Relaxed surfaces of Nb9VO25 (I-4)

Miller indices refer to the conventional cell with roughly a = 15.9 Å, c = 3.9 Å. A slab's termination, or an adsorbate's site, needn't be the most stable one. Unless it was free, the lattice is the bulk crystal's, which may come from another functional.

A (101) slab (18 Nb, 50 O and 2 V atoms), relaxed in r2SCAN with the first 30 atoms held:
70
Lattice="11.3273 0 0 0.3217 11.3227 0 0 0 22.3671" pbc="T T F"
O 7.239 5.826 8.424
O 2.166 10.561 8.379
O 0.709 1.824 8.628
Nb 3.89 9.985 8.585
Nb 9.026 4.914 8.653
O 10.886 4.348 8.819
O 5.946 9.022 8.785
O 4.324 0.319 9.026
Nb 1.236 3.535 9.003
O 9.796 7.054 9.107
O 3.214 2.86 9.202
Nb 4.857 2.164 9.368
O 2.14 5.567 9.497
O 7.005 1.333 9.64
O 5.694 3.928 9.883
O 11.327 11.01 10.048
O 5.298 6.756 10.291
O 3.998 9.361 10.472
O 8.867 5.131 10.59
Nb 6.159 8.543 10.669
O 7.801 7.847 10.838
O 1.213 3.646 10.973
V 5.342 5.192 10.976
Nb 9.769 7.162 11.094
O 6.672 10.369 11.127
O 11.457 6.358 11.221
O 5.058 1.674 11.32
Nb 7.115 0.713 11.51
Nb 1.969 5.773 11.503
O 10.295 8.872 11.478
O 6.493 4.953 5.97
O 6.201 7.623 6.309
O 4.779 9.925 6.882
O 9.523 5.901 7.01
O 7.327 11.166 6.974
V 6.067 5.99 7.071
O 0.748 7.054 7.124
O 8.511 8.624 7.067
Nb 6.684 9.295 7.072
O 4.281 5.796 7.306
O 1.824 4.388 7.43
Nb 10.253 7.659 7.424
O 5.812 2.262 7.719
O 10.982 9.523 7.671
Nb 2.485 6.329 7.798
O 9.425 0.777 7.936
Nb 7.636 1.426 7.881
O 8.381 3.285 8.054
O 3.114 7.99 8.327
Nb 11.549 11.235 8.371
O 3.811 4.876 11.593
O 8.8 0.146 11.794
O 7.878 2.74 11.885
O 1.621 9.885 12.139
O 6.596 5.077 12.219
O 2.663 7.375 12.171
Nb 3.384 9.154 12.178
Nb 11.093 10.623 12.246
Nb 8.491 4.427 12.267
O 0.256 1.245 12.411
O 5.225 8.46 12.384
Nb 0.754 3.009 12.66
O 9.147 6.294 12.692
O 10.338 3.688 12.888
Nb 4.301 1.216 12.967
O 1.57 4.872 13.072
O 3.966 10.833 13.087
O 2.81 2.3 13.287
O 6.155 0.985 13.362
O 10.771 10.392 13.898

A (101) slab (18 Nb, 50 O and 2 V atoms), relaxed in r2SCAN with the first 23 atoms held:
70
Lattice="11.3273 0 0 0.3217 11.3227 0 0 0 22.3671" pbc="T T F"
O 10.771 10.392 5.97
O 6.155 0.985 6.506
O 2.81 2.3 6.581
O 1.57 4.872 6.796
O 3.966 10.833 6.781
Nb 4.301 1.216 6.901
O 10.338 3.688 6.98
Nb 0.754 3.009 7.208
O 9.147 6.294 7.176
O 0.256 1.245 7.457
O 5.225 8.46 7.484
Nb 8.491 4.427 7.601
O 6.596 5.077 7.648
Nb 11.093 10.623 7.622
O 2.663 7.375 7.697
Nb 3.384 9.154 7.69
O 1.621 9.885 7.729
O 7.878 2.74 7.983
O 8.8 0.146 8.074
O 3.811 4.876 8.275
Nb 7.115 0.713 8.358
Nb 1.969 5.773 8.365
O 10.295 8.872 8.39
O 4.827 1.581 8.656
O 0.199 6.392 8.729
Nb 9.776 7.16 8.67
O 6.636 10.404 8.733
V 5.371 5.132 8.884
O 7.823 7.823 8.861
O 1.143 3.543 8.965
Nb 6.19 8.487 9.075
O 8.799 5.01 9.355
O 3.898 9.409 9.457
O 5.389 6.7 9.619
O 11.395 11.183 9.802
O 5.614 3.849 9.971
O 7.109 1.232 10.271
O 2.147 5.602 10.389
Nb 4.687 2.114 10.675
O 9.728 7.107 10.727
O 4.152 0.298 10.869
O 3.09 2.896 10.892
O 10.687 4.288 11.044
O 6.392 8.987 11.035
Nb 1.107 3.557 11.143
Nb 11.141 0.026 11.523
O 2.946 8.108 11.542
Nb 3.628 9.997 11.512
Nb 8.903 4.912 11.56
O 0.581 1.864 11.692
O 7.056 5.696 11.79
O 9.375 0.703 12.01
Nb 7.58 1.411 12.044
O 10.925 9.498 12.033
O 2.026 10.735 12.002
Nb 2.378 6.401 12.071
O 5.745 2.195 12.23
O 8.322 3.227 12.183
Nb 10.244 7.781 12.358
O 1.629 4.514 12.605
O 4.093 5.926 12.725
O 0.687 7.099 12.773
Nb 6.777 9.275 12.777
O 4.755 9.842 12.941
O 9.509 5.895 12.963
O 8.576 8.596 12.981
O 7.292 11.145 12.983
V 5.886 6.036 13.07
O 6.156 7.691 13.671
O 6.19 5.054 14.259

A (101) slab with H2O added as an adsorbate (2 H, 18 Nb, 51 O and 2 V atoms), relaxed in r2SCAN with the first 22 atoms held:
73
Lattice="11.3273 0 0 0.3217 11.3227 0 0 0 22.3671" pbc="T T F"
O 6.493 4.953 5.97
O 6.201 7.623 6.308
O 4.779 9.925 6.881
O 9.523 5.901 7.009
O 7.327 11.166 6.974
V 6.067 5.99 7.071
O 0.748 7.054 7.123
O 8.511 8.624 7.066
Nb 6.684 9.295 7.072
O 4.281 5.796 7.305
O 1.824 4.388 7.429
Nb 10.253 7.659 7.423
O 5.812 2.262 7.718
O 10.982 9.523 7.67
Nb 2.485 6.329 7.797
O 9.425 0.777 7.936
Nb 7.636 1.426 7.88
O 8.381 3.285 8.054
O 3.114 7.99 8.326
O 7.239 5.826 8.423
O 2.166 10.561 8.378
Nb 11.549 11.235 8.37
O 0.666 1.742 8.076
Nb 9.011 4.931 8.517
Nb 3.839 9.892 8.469
Nb 1.169 3.383 8.752
O 6.196 9.008 8.844
O 10.819 4.248 8.897
O 4.37 0.223 8.989
O 3.127 2.767 8.962
Nb 4.746 2.07 9.219
O 9.945 7.21 9.174
O 2.275 5.715 9.567
O 7.139 1.159 9.684
O 5.597 3.749 10.075
O 11.275 11.102 10.084
O 5.526 6.67 10.395
O 4.08 9.327 10.435
O 8.948 5.124 10.54
O 1.329 3.449 10.845
Nb 6.242 8.514 10.885
V 5.465 5.101 11.122
O 7.934 7.884 11.052
O 4.332 1.497 11.182
O 0.278 6.388 11.228
Nb 9.829 7.188 11.325
O 6.727 10.428 11.262
Nb 2.017 5.778 11.619
Nb 7.283 0.712 11.681
O 7.995 2.644 11.755
O 3.91 4.962 11.789
O 10.414 8.839 11.834
O 1.691 9.917 11.99
Nb 3.376 9.167 12.127
O 8.88 0.063 12.176
Nb 8.695 4.277 12.203
O 6.71 4.961 12.307
O 2.69 7.389 12.334
O 0.292 1.186 12.389
Nb 11.166 10.634 12.381
Nb 0.908 2.916 12.544
O 5.286 8.444 12.476
O 10.413 3.615 12.765
O 9.308 6.225 12.797
Nb 4.157 1.172 12.911
O 1.538 4.777 13.09
O 6.07 1.212 13.181
O 3.96 10.733 13.193
O 2.681 2.265 13.37
O 11.152 10.422 14.069
O 8.134 4.304 14.398
H 7.268 4.74 14.379
H 8.738 4.929 14.824

A (101) slab with H2O added as an adsorbate (2 H, 18 Nb, 51 O and 2 V atoms), relaxed in r2SCAN with the first 23 atoms held:
73
Lattice="11.3273 0 0 0.3217 11.3227 0 0 0 22.3671" pbc="T T F"
O 10.771 10.392 5.97
O 6.155 0.985 6.506
O 2.81 2.3 6.581
O 1.57 4.872 6.796
O 3.966 10.833 6.781
Nb 4.301 1.216 6.901
O 10.338 3.688 6.98
Nb 0.754 3.009 7.208
O 9.147 6.294 7.176
O 0.256 1.245 7.457
O 5.225 8.46 7.484
Nb 8.491 4.427 7.601
O 6.596 5.077 7.648
Nb 11.093 10.623 7.622
O 2.663 7.375 7.697
Nb 3.384 9.154 7.69
O 1.621 9.885 7.729
O 7.878 2.74 7.983
O 8.8 0.146 8.074
O 3.811 4.876 8.275
Nb 7.115 0.713 8.358
Nb 1.969 5.773 8.365
O 10.295 8.872 8.39
O 4.832 1.577 8.659
O 0.201 6.391 8.734
Nb 9.77 7.16 8.689
O 6.643 10.4 8.733
V 5.37 5.13 8.882
O 7.824 7.828 8.93
O 1.15 3.539 8.965
Nb 6.175 8.492 9.082
O 8.803 5.009 9.356
O 3.886 9.415 9.446
O 5.383 6.695 9.617
O 11.379 11.2 9.8
O 5.62 3.85 9.974
O 7.117 1.235 10.27
O 2.173 5.578 10.384
Nb 4.708 2.116 10.676
O 9.766 7.065 10.755
O 4.19 0.294 10.883
O 3.103 2.881 10.891
O 10.704 4.27 11.048
O 6.186 9.037 11.029
Nb 1.128 3.562 11.141
Nb 11.161 0.047 11.517
Nb 8.924 4.93 11.542
Nb 3.678 9.993 11.522
O 3.037 8.081 11.552
O 0.607 1.857 11.695
O 7.061 5.708 11.819
O 2.044 10.704 11.949
O 9.39 0.694 12.028
Nb 7.597 1.425 12.038
O 10.953 9.495 12.045
Nb 2.431 6.391 12.057
O 5.763 2.201 12.237
O 8.333 3.229 12.156
Nb 10.284 7.809 12.395
O 1.653 4.501 12.609
O 0.75 7.077 12.738
Nb 6.732 9.307 12.748
O 4.122 5.889 12.773
O 8.505 8.611 12.803
O 9.524 5.861 12.97
O 4.725 9.884 13.018
O 7.287 11.152 12.979
V 5.911 6.052 13.106
O 6.162 7.721 13.692
O 6.256 5.104 14.317
O 10.337 7.846 14.676
H 10.933 7.123 14.916
H 9.458 7.597 14.995

A (101) slab with H2O added as an adsorbate (2 H, 18 Nb, 51 O and 2 V atoms), relaxed in r2SCAN with the first 23 atoms held:
73
Lattice="11.3273 0 0 0.3217 11.3227 0 0 0 22.3671" pbc="T T F"
O 10.771 10.392 5.97
O 6.155 0.985 6.506
O 2.81 2.3 6.581
O 1.57 4.872 6.796
O 3.966 10.833 6.781
Nb 4.301 1.216 6.901
O 10.338 3.688 6.98
Nb 0.754 3.009 7.208
O 9.147 6.294 7.176
O 0.256 1.245 7.457
O 5.225 8.46 7.484
Nb 8.491 4.427 7.601
O 6.596 5.077 7.648
Nb 11.093 10.623 7.622
O 2.663 7.375 7.697
Nb 3.384 9.154 7.69
O 1.621 9.885 7.729
O 7.878 2.74 7.983
O 8.8 0.146 8.074
O 3.811 4.876 8.275
Nb 7.115 0.713 8.358
Nb 1.969 5.773 8.365
O 10.295 8.872 8.39
O 4.824 1.572 8.66
O 0.197 6.395 8.722
Nb 9.768 7.165 8.669
O 6.64 10.405 8.752
V 5.37 5.134 8.883
O 7.817 7.831 8.93
O 1.146 3.536 8.965
Nb 6.169 8.499 9.109
O 8.809 5.009 9.357
O 3.894 9.403 9.456
O 5.375 6.697 9.622
O 11.395 11.154 9.807
O 5.61 3.848 9.966
O 7.109 1.268 10.252
O 2.146 5.586 10.386
Nb 4.704 2.113 10.678
O 9.779 7.104 10.728
O 4.183 0.293 10.896
O 3.097 2.885 10.894
O 10.698 4.271 11.038
Nb 1.122 3.534 11.143
O 6.249 9.008 11.08
Nb 11.158 0.005 11.524
Nb 3.673 9.984 11.526
Nb 8.927 4.9 11.551
O 2.995 8.072 11.573
O 0.599 1.842 11.699
O 7.074 5.66 11.731
O 9.395 0.716 11.995
Nb 7.604 1.416 12.019
O 2.04 10.699 11.969
Nb 2.399 6.375 12.061
O 10.911 9.502 12.09
O 5.763 2.215 12.229
O 8.349 3.234 12.199
Nb 10.267 7.758 12.363
O 1.622 4.493 12.608
O 4.094 5.821 12.692
O 0.699 7.088 12.772
Nb 6.779 9.258 12.834
O 8.541 8.573 12.948
O 7.297 11.158 12.905
O 9.509 5.904 12.967
V 5.89 5.951 13.008
O 4.706 9.86 13.015
O 6.108 7.595 13.604
O 6.222 4.982 14.206
O 6.579 9.734 15.078
H 6.097 10.565 15.163
H 6.002 9.04 15.423

A (101) slab with H2O added as an adsorbate (2 H, 18 Nb, 51 O and 2 V atoms), relaxed in r2SCAN with the first 23 atoms held:
73
Lattice="11.3273 0 0 0.3217 11.3227 0 0 0 22.3671" pbc="T T F"
O 10.771 10.392 5.97
O 6.155 0.985 6.506
O 2.81 2.3 6.581
O 1.57 4.872 6.796
O 3.966 10.833 6.781
Nb 4.301 1.216 6.901
O 10.338 3.688 6.98
Nb 0.754 3.009 7.208
O 9.147 6.294 7.176
O 0.256 1.245 7.457
O 5.225 8.46 7.484
Nb 8.491 4.427 7.601
O 6.596 5.077 7.648
Nb 11.093 10.623 7.622
O 2.663 7.375 7.697
Nb 3.384 9.154 7.69
O 1.621 9.885 7.729
O 7.878 2.74 7.983
O 8.8 0.146 8.074
O 3.811 4.876 8.275
Nb 7.115 0.713 8.358
Nb 1.969 5.773 8.365
O 10.295 8.872 8.39
O 4.818 1.535 8.644
O 0.201 6.388 8.742
Nb 9.776 7.168 8.66
O 6.658 10.364 8.721
V 5.369 5.123 8.89
O 7.838 7.805 8.907
O 1.156 3.528 8.964
Nb 6.198 8.495 9.064
O 8.832 5.039 9.351
O 3.89 9.402 9.455
O 5.398 6.682 9.613
O 11.423 11.112 9.809
O 5.616 3.848 9.98
O 6.969 1.255 10.262
O 2.178 5.574 10.395
Nb 4.852 2.027 10.668
O 9.752 7.082 10.723
O 3.163 2.815 10.813
O 4.226 0.236 10.92
O 6.248 8.917 11.043
Nb 1.345 3.435 11.133
O 10.826 4.302 11.054
Nb 9.153 4.897 11.406
O 3.021 8.044 11.548
Nb 3.687 9.951 11.524
Nb 11.481 11.287 11.526
O 0.641 1.815 11.681
O 8.351 3.281 11.831
O 9.402 0.682 11.943
O 6.902 5.725 11.953
O 2.074 10.672 11.973
Nb 2.391 6.377 12.077
O 10.947 9.47 12.103
Nb 7.67 1.465 12.21
O 5.743 2.192 12.258
Nb 10.216 7.737 12.382
O 1.763 4.415 12.604
O 4.133 5.911 12.811
O 0.723 7.038 12.754
Nb 6.729 9.226 12.76
O 9.537 5.894 12.935
O 7.274 11.01 12.855
O 8.549 8.518 12.952
O 4.754 9.757 13.021
V 5.878 6 13.197
O 6.167 7.603 13.794
O 7.755 2.003 14.065
H 6.787 4.031 14.285
O 6.24 4.822 14.435
H 7.26 1.518 14.731

A (101) slab with H2O added as an adsorbate (2 H, 18 Nb, 51 O and 2 V atoms), relaxed in r2SCAN with the first 23 atoms held:
73
Lattice="11.3273 0 0 0.3217 11.3227 0 0 0 22.3671" pbc="T T F"
O 10.771 10.392 5.97
O 6.155 0.985 6.506
O 2.81 2.3 6.581
O 1.57 4.872 6.796
O 3.966 10.833 6.781
Nb 4.301 1.216 6.901
O 10.338 3.688 6.98
Nb 0.754 3.009 7.208
O 9.147 6.294 7.176
O 0.256 1.245 7.457
O 5.225 8.46 7.484
Nb 8.491 4.427 7.601
O 6.596 5.077 7.648
Nb 11.093 10.623 7.622
O 2.663 7.375 7.697
Nb 3.384 9.154 7.69
O 1.621 9.885 7.729
O 7.878 2.74 7.983
O 8.8 0.146 8.074
O 3.811 4.876 8.275
Nb 7.115 0.713 8.358
Nb 1.969 5.773 8.365
O 10.295 8.872 8.39
O 4.836 1.563 8.65
O 0.202 6.392 8.73
Nb 9.777 7.164 8.664
O 6.647 10.389 8.725
V 5.368 5.13 8.885
O 7.829 7.814 8.892
O 1.141 3.536 8.963
Nb 6.19 8.487 9.073
O 8.818 5.027 9.349
O 3.892 9.399 9.454
O 5.38 6.697 9.609
O 11.378 11.146 9.828
O 5.605 3.848 9.972
O 7.073 1.216 10.293
O 2.172 5.588 10.388
Nb 4.709 2.091 10.661
O 9.77 7.113 10.721
O 4.176 0.264 10.878
O 3.079 2.857 10.855
O 10.739 4.318 11.037
O 6.301 8.961 11.037
Nb 1.159 3.515 11.152
Nb 8.974 4.923 11.482
Nb 3.664 9.979 11.524
Nb 11.469 11.312 11.547
O 2.996 8.075 11.555
O 0.572 1.849 11.712
O 7.073 5.748 11.738
O 9.365 0.706 12.033
O 8.327 3.264 11.987
O 2.045 10.712 11.981
Nb 7.598 1.4 12.106
Nb 2.425 6.374 12.064
O 10.932 9.504 12.114
O 5.697 2.2 12.214
Nb 10.261 7.742 12.372
O 1.673 4.476 12.61
O 4.152 5.865 12.696
O 0.72 7.074 12.751
Nb 6.762 9.218 12.77
O 8.564 8.571 12.942
O 9.52 5.909 12.952
V 5.947 5.965 13.034
O 4.749 9.807 12.99
O 7.259 11.085 12.953
O 6.18 7.608 13.683
O 6.316 4.871 14.144
O 7.466 2.194 14.221
H 7.155 3.127 14.194
H 6.784 1.709 14.699

A (101) slab with NH3 added as an adsorbate (3 H, 1 N, 18 Nb, 50 O and 2 V atoms), relaxed in r2SCAN with the first 22 atoms held:
74
Lattice="11.3273 0 0 0.3217 11.3227 0 0 0 22.3671" pbc="T T F"
O 6.493 4.953 5.97
O 6.201 7.623 6.308
O 4.779 9.925 6.881
O 9.523 5.901 7.009
O 7.327 11.166 6.974
V 6.067 5.99 7.071
O 0.748 7.054 7.123
O 8.511 8.624 7.066
Nb 6.684 9.295 7.072
O 4.281 5.796 7.305
O 1.824 4.388 7.429
Nb 10.253 7.659 7.423
O 5.812 2.262 7.718
O 10.982 9.523 7.67
Nb 2.485 6.329 7.797
O 9.425 0.777 7.936
Nb 7.636 1.426 7.88
O 8.381 3.285 8.054
O 3.114 7.99 8.326
O 7.239 5.826 8.423
O 2.166 10.561 8.378
Nb 11.549 11.235 8.37
O 0.667 1.733 8.048
Nb 9.009 4.932 8.52
Nb 3.839 9.892 8.468
Nb 1.163 3.371 8.739
O 6.196 9.017 8.846
O 10.819 4.237 8.891
O 4.361 0.224 8.993
O 3.117 2.755 8.982
Nb 4.748 2.071 9.217
O 9.948 7.213 9.174
O 2.269 5.722 9.569
O 7.146 1.16 9.685
O 5.592 3.777 10.032
O 11.28 11.108 10.088
O 5.501 6.691 10.363
O 4.065 9.328 10.437
O 8.951 5.136 10.533
O 1.317 3.427 10.829
Nb 6.234 8.502 10.881
V 5.457 5.115 11.088
O 7.924 7.875 11.055
O 4.468 1.499 11.19
O 0.27 6.376 11.238
Nb 9.82 7.165 11.326
O 6.711 10.427 11.277
Nb 2.021 5.77 11.618
Nb 7.261 0.71 11.684
O 7.952 2.649 11.791
O 3.903 4.96 11.765
O 10.4 8.828 11.827
O 1.679 9.898 12.012
Nb 3.372 9.157 12.129
O 8.87 0.071 12.154
Nb 8.681 4.28 12.213
O 6.711 4.989 12.254
O 2.684 7.378 12.341
O 0.304 1.162 12.403
Nb 11.153 10.617 12.374
Nb 0.904 2.902 12.527
O 5.275 8.432 12.475
O 10.413 3.587 12.739
O 9.289 6.209 12.802
Nb 4.188 1.161 12.911
O 1.54 4.752 13.083
O 3.964 10.73 13.18
O 6.088 1.191 13.254
O 2.711 2.252 13.338
O 11.103 10.419 14.065
N 8.16 4.172 14.456
H 7.313 4.714 14.594
H 7.995 3.227 14.786
H 8.903 4.588 15.007

A (101) slab with NH3 added as an adsorbate (3 H, 1 N, 18 Nb, 50 O and 2 V atoms), relaxed in r2SCAN with the first 23 atoms held:
74
Lattice="11.3273 0 0 0.3217 11.3227 0 0 0 22.3671" pbc="T T F"
O 10.771 10.392 5.97
O 6.155 0.985 6.506
O 2.81 2.3 6.581
O 1.57 4.872 6.796
O 3.966 10.833 6.781
Nb 4.301 1.216 6.901
O 10.338 3.688 6.98
Nb 0.754 3.009 7.208
O 9.147 6.294 7.176
O 0.256 1.245 7.457
O 5.225 8.46 7.484
Nb 8.491 4.427 7.601
O 6.596 5.077 7.648
Nb 11.093 10.623 7.622
O 2.663 7.375 7.697
Nb 3.384 9.154 7.69
O 1.621 9.885 7.729
O 7.878 2.74 7.983
O 8.8 0.146 8.074
O 3.811 4.876 8.275
Nb 7.115 0.713 8.358
Nb 1.969 5.773 8.365
O 10.295 8.872 8.39
O 4.836 1.578 8.658
O 0.204 6.394 8.738
Nb 9.767 7.161 8.693
O 6.646 10.4 8.735
V 5.37 5.131 8.881
O 1.15 3.54 8.966
O 7.825 7.833 8.955
Nb 6.168 8.494 9.086
O 8.808 5.005 9.354
O 3.884 9.423 9.438
O 5.381 6.694 9.617
O 11.369 11.17 9.817
O 5.627 3.852 9.973
O 7.126 1.235 10.272
O 2.198 5.571 10.381
Nb 4.721 2.121 10.678
O 9.777 7.042 10.758
O 4.215 0.298 10.89
O 3.112 2.878 10.892
O 6.098 9.057 11.023
Nb 1.141 3.562 11.142
O 10.718 4.278 11.06
Nb 11.174 0.043 11.529
Nb 8.942 4.949 11.545
O 3.058 8.082 11.545
Nb 3.705 9.997 11.528
O 0.614 1.858 11.697
O 7.08 5.725 11.826
O 2.059 10.706 11.937
O 9.403 0.707 12.044
Nb 7.612 1.436 12.037
Nb 2.465 6.389 12.046
O 10.963 9.521 12.142
O 5.776 2.218 12.236
O 8.345 3.244 12.15
Nb 10.314 7.801 12.401
O 1.677 4.503 12.606
O 0.774 7.086 12.703
O 8.485 8.639 12.694
Nb 6.74 9.323 12.725
O 4.153 5.905 12.777
O 9.535 5.881 12.982
O 4.714 9.899 13.042
O 7.29 11.169 12.981
V 5.941 6.073 13.116
O 6.198 7.745 13.7
O 6.284 5.122 14.326
N 10.241 7.852 14.708
H 9.3 7.589 14.983
H 10.88 7.15 15.062
H 10.467 8.745 15.132

A (101) slab with NH3 added as an adsorbate (3 H, 1 N, 18 Nb, 50 O and 2 V atoms), relaxed in r2SCAN with the first 23 atoms held:
74
Lattice="11.3273 0 0 0.3217 11.3227 0 0 0 22.3671" pbc="T T F"
O 10.771 10.392 5.97
O 6.155 0.985 6.506
O 2.81 2.3 6.581
O 1.57 4.872 6.796
O 3.966 10.833 6.781
Nb 4.301 1.216 6.901
O 10.338 3.688 6.98
Nb 0.754 3.009 7.208
O 9.147 6.294 7.176
O 0.256 1.245 7.457
O 5.225 8.46 7.484
Nb 8.491 4.427 7.601
O 6.596 5.077 7.648
Nb 11.093 10.623 7.622
O 2.663 7.375 7.697
Nb 3.384 9.154 7.69
O 1.621 9.885 7.729
O 7.878 2.74 7.983
O 8.8 0.146 8.074
O 3.811 4.876 8.275
Nb 7.115 0.713 8.358
Nb 1.969 5.773 8.365
O 10.295 8.872 8.39
O 4.821 1.569 8.661
O 0.197 6.395 8.722
Nb 9.765 7.166 8.67
O 6.642 10.404 8.75
V 5.37 5.133 8.882
O 1.15 3.533 8.965
O 7.816 7.832 8.954
Nb 6.164 8.503 9.118
O 8.815 5.008 9.356
O 3.891 9.4 9.456
O 5.372 6.693 9.623
O 11.401 11.139 9.808
O 5.61 3.844 9.964
O 7.107 1.277 10.246
O 2.15 5.582 10.386
Nb 4.717 2.113 10.683
O 9.794 7.113 10.731
O 4.204 0.289 10.905
O 3.105 2.878 10.9
O 10.707 4.264 11.037
Nb 1.13 3.524 11.143
O 6.189 9.024 11.08
Nb 3.708 9.974 11.533
Nb 11.496 11.315 11.525
Nb 8.936 4.89 11.552
O 3.018 8.06 11.588
O 0.608 1.832 11.702
O 7.081 5.63 11.703
O 2.061 10.682 11.948
O 9.407 0.714 11.984
Nb 7.618 1.413 12.011
Nb 2.409 6.367 12.059
O 10.918 9.505 12.121
O 5.777 2.22 12.231
O 8.37 3.227 12.212
Nb 10.277 7.751 12.369
O 1.623 4.484 12.608
O 4.098 5.784 12.678
O 0.705 7.082 12.774
Nb 6.778 9.25 12.846
O 7.322 11.157 12.888
V 5.895 5.919 12.98
O 9.508 5.905 12.968
O 8.541 8.575 12.972
O 4.71 9.864 13.047
O 6.109 7.564 13.551
O 6.241 4.961 14.186
N 6.573 9.717 15.121
H 5.58 9.897 15.231
H 7.084 10.536 15.427
H 6.819 8.923 15.701

A (101) slab with NH3 added as an adsorbate (3 H, 1 N, 18 Nb, 50 O and 2 V atoms), relaxed in r2SCAN with the first 23 atoms held:
74
Lattice="11.3273 0 0 0.3217 11.3227 0 0 0 22.3671" pbc="T T F"
O 10.771 10.392 5.97
O 6.155 0.985 6.506
O 2.81 2.3 6.581
O 1.57 4.872 6.796
O 3.966 10.833 6.781
Nb 4.301 1.216 6.901
O 10.338 3.688 6.98
Nb 0.754 3.009 7.208
O 9.147 6.294 7.176
O 0.256 1.245 7.457
O 5.225 8.46 7.484
Nb 8.491 4.427 7.601
O 6.596 5.077 7.648
Nb 11.093 10.623 7.622
O 2.663 7.375 7.697
Nb 3.384 9.154 7.69
O 1.621 9.885 7.729
O 7.878 2.74 7.983
O 8.8 0.146 8.074
O 3.811 4.876 8.275
Nb 7.115 0.713 8.358
Nb 1.969 5.773 8.365
O 10.295 8.872 8.39
O 4.815 1.583 8.652
O 0.201 6.393 8.735
Nb 9.775 7.161 8.671
O 6.638 10.402 8.736
V 5.371 5.134 8.884
O 7.824 7.823 8.864
O 1.147 3.551 8.963
Nb 6.189 8.487 9.073
O 8.799 5 9.354
O 3.911 9.399 9.457
O 5.391 6.702 9.621
O 11.416 11.162 9.822
O 5.616 3.855 9.973
O 7.047 1.262 10.259
O 2.153 5.604 10.393
Nb 4.701 2.115 10.673
O 9.705 7.074 10.728
O 4.194 0.289 10.87
O 3.094 2.886 10.883
O 10.687 4.283 11.048
O 6.389 8.992 11.04
Nb 1.12 3.56 11.127
Nb 3.676 9.984 11.497
Nb 11.147 0.027 11.562
Nb 8.913 4.908 11.559
O 2.989 8.09 11.563
O 0.594 1.872 11.669
O 7.054 5.683 11.804
O 9.332 0.696 11.902
Nb 7.57 1.418 12.028
O 10.931 9.46 11.99
O 2.078 10.71 11.951
Nb 2.387 6.395 12.08
O 5.731 2.203 12.244
O 8.325 3.217 12.196
Nb 10.241 7.772 12.349
O 1.637 4.503 12.605
O 4.097 5.908 12.754
O 0.695 7.094 12.782
Nb 6.777 9.282 12.78
O 9.515 5.878 12.97
O 8.595 8.595 13
O 4.788 9.849 12.965
O 7.312 11.15 12.999
V 5.892 6.029 13.084
O 6.173 7.689 13.674
N 11.279 0.264 14.003
H 0.067 1.249 14.217
O 6.205 5.057 14.282
H 1.088 11.104 14.364
H 10.788 11.253 14.509

A (101) slab with NH3 added as an adsorbate (3 H, 1 N, 18 Nb, 50 O and 2 V atoms), relaxed in r2SCAN with the first 22 atoms held:
74
Lattice="11.3273 0 0 0.3217 11.3227 0 0 0 22.3671" pbc="T T F"
O 6.493 4.953 5.97
O 6.201 7.623 6.308
O 4.779 9.925 6.881
O 9.523 5.901 7.009
O 7.327 11.166 6.974
V 6.067 5.99 7.071
O 0.748 7.054 7.123
O 8.511 8.624 7.066
Nb 6.684 9.295 7.072
O 4.281 5.796 7.305
O 1.824 4.388 7.429
Nb 10.253 7.659 7.423
O 5.812 2.262 7.718
O 10.982 9.523 7.67
Nb 2.485 6.329 7.797
O 9.425 0.777 7.936
Nb 7.636 1.426 7.88
O 8.381 3.285 8.054
O 3.114 7.99 8.326
O 7.239 5.826 8.423
O 2.166 10.561 8.378
Nb 11.549 11.235 8.37
O 0.684 1.737 8.088
Nb 9.012 4.922 8.494
Nb 3.84 9.893 8.472
Nb 1.176 3.382 8.757
O 6.174 8.974 8.831
O 10.817 4.246 8.87
O 4.345 0.238 9.049
O 3.142 2.781 9.037
Nb 4.776 2.075 9.243
O 9.957 7.209 9.181
O 2.28 5.723 9.575
O 7.129 1.175 9.664
O 5.637 3.826 10.042
O 11.282 11.066 10.08
O 4.089 9.325 10.441
O 8.932 5.091 10.514
O 5.573 6.63 10.489
O 1.246 3.485 10.833
Nb 6.276 8.574 10.889
O 7.957 7.874 11.028
O 6.768 10.395 11.15
V 5.487 5.081 11.177
O 0.264 6.36 11.249
O 4.575 1.66 11.273
Nb 9.823 7.192 11.335
Nb 2.017 5.788 11.622
Nb 7.331 0.707 11.703
O 8.031 2.598 11.757
O 3.921 4.921 11.809
O 10.441 8.803 11.885
O 1.732 9.956 12.028
Nb 3.422 9.203 12.149
Nb 8.661 4.312 12.158
O 9.219 11.302 12.187
O 0.138 1.218 12.324
O 2.708 7.407 12.306
O 6.735 4.828 12.442
Nb 11.189 10.63 12.4
Nb 0.809 2.924 12.52
O 5.306 8.487 12.49
O 9.247 6.187 12.784
O 10.339 3.649 12.86
Nb 4.212 1.281 12.974
O 1.558 4.763 13.085
O 6.21 0.976 13.205
O 2.52 2.156 13.227
O 4.026 10.822 13.166
H 5.515 3.6 13.763
O 11.208 10.456 14.093
N 4.863 3.029 14.31
H 4.068 3.616 14.542
H 5.353 2.765 15.158
